Relaxed crystal structures

PuScB4 (P6/mmm), relaxed in r2SCAN:
{"group": "P6/mmm", "cell": {"a": 3.135, "c": 7.637}, "sites": [["Pu", "1a", 0, 0, 0], ["Sc", "1b", 0, 0, 0.5], ["B", "4h", "1/3", "2/3", 0.2706]]}
